Relaxed surfaces of NbSi2 (P6222)

Miller indices refer to the conventional cell with roughly a = 4.8 Å, c = 6.6 Å. A slab's termination, or an adsorbate's site, needn't be the most stable one. Unless it was free, the lattice is the bulk crystal's, which may come from another functional.

A (11-21) slab with O added as an adsorbate (Nb12OSi24), relaxed in RPBE with the first 18 atoms held:
37
Lattice="8.2134 0 0 3.9434 7.2049 0 0 0 22.4563" pbc="T T F"
Si 7.87 5.504 6.198
Si 2.339 0.688 6.341
Nb 9.263 3.074 6.338
Si 4.735 5.833 6.531
Si 7.424 1.262 6.607
Nb 6.148 3.593 6.648
Si 3.6 2.859 6.902
Si 10.332 5.308 6.872
Nb 4.95 0.522 7.048
Si 1.094 1.417 8.421
Si 7.835 3.901 8.543
Nb 6.443 6.263 8.511
Nb 11.426 6.746 8.739
Si 4.688 4.313 8.781
Si 6.06 2.052 8.86
Si 3.598 1.391 9.163
Nb 2.146 3.712 9.189
Si 8.947 6.101 9.249
Si 6.447 4.628 10.707
Nb 7.867 2.243 10.762
Si 4.951 7.058 10.796
Si 3.176 5.205 11.087
Si 6.133 0.29 11.181
Nb 4.694 2.74 11.199
Si 8.93 4.544 11.407
Si 2.171 2.063 11.542
Nb 7.525 6.904 11.467
Nb 4.994 5.455 12.907
Si 7.921 0.57 13.038
Si 6.459 3.008 13.088
Nb 10.027 5.857 13.347
Si 3.298 3.54 13.37
Si 4.737 1.044 13.46
Nb 8.961 2.958 13.641
Si 2.176 0.623 13.663
Si 7.344 5.359 13.69
O 8.61 4.891 14.713

A (11-21) slab with O added as an adsorbate (Nb12OSi24), relaxed in RPBE with the first 18 atoms held:
37
Lattice="8.2134 0 0 3.9434 7.2049 0 0 0 22.4563" pbc="T T F"
Si 7.87 5.504 6.198
Si 2.339 0.688 6.341
Nb 9.263 3.074 6.338
Si 4.735 5.833 6.531
Si 7.424 1.262 6.607
Nb 6.148 3.593 6.648
Si 3.6 2.859 6.902
Si 10.332 5.308 6.872
Nb 4.95 0.522 7.048
Si 1.094 1.417 8.421
Si 7.835 3.901 8.543
Nb 6.443 6.263 8.511
Nb 11.426 6.746 8.739
Si 4.688 4.313 8.781
Si 6.06 2.052 8.86
Si 3.598 1.391 9.163
Nb 2.146 3.712 9.189
Si 8.947 6.101 9.249
Si 6.456 4.63 10.704
Nb 7.846 2.235 10.756
Si 4.957 7.043 10.791
Si 3.18 5.191 11.101
Si 6.109 0.29 11.187
Nb 4.672 2.776 11.241
Si 8.925 4.542 11.418
Nb 7.526 6.914 11.444
Si 2.132 2.029 11.466
Si 7.896 0.597 12.974
Nb 5.018 5.452 12.976
Si 6.486 3.03 13.059
Nb 10.077 5.84 13.343
Si 4.743 0.973 13.493
Si 3.219 3.296 13.495
Si 2.215 0.588 13.608
Nb 8.934 2.871 13.592
Si 7.528 5.275 13.723
O 3.694 4.678 14.398

A (11-21) slab with O added as an adsorbate (Nb12OSi24), relaxed in RPBE with the first 18 atoms held:
37
Lattice="8.2134 0 0 3.9434 7.2049 0 0 0 22.4563" pbc="T T F"
Si 7.87 5.504 6.198
Si 2.339 0.688 6.341
Nb 9.263 3.074 6.338
Si 4.735 5.833 6.531
Si 7.424 1.262 6.607
Nb 6.148 3.593 6.648
Si 3.6 2.859 6.902
Si 10.332 5.308 6.872
Nb 4.95 0.522 7.048
Si 1.094 1.417 8.421
Si 7.835 3.901 8.543
Nb 6.443 6.263 8.511
Nb 11.426 6.746 8.739
Si 4.688 4.313 8.781
Si 6.06 2.052 8.86
Si 3.598 1.391 9.163
Nb 2.146 3.712 9.189
Si 8.947 6.101 9.249
Nb 7.856 2.215 10.748
Si 6.461 4.612 10.715
Si 4.941 7.039 10.8
Si 3.164 5.191 11.118
Si 6.124 0.283 11.184
Nb 4.676 2.76 11.203
Si 8.907 4.535 11.444
Nb 7.511 6.902 11.415
Si 2.155 2.047 11.544
Nb 5.055 5.438 12.925
Si 7.93 0.546 13.036
Si 6.488 3.068 13.051
Si 3.211 3.619 13.344
Nb 10.003 5.895 13.328
Si 4.764 1.019 13.424
Si 2.302 0.594 13.611
Si 7.5 5.401 13.766
Nb 8.927 2.844 14.012
O 8.805 2.752 15.74
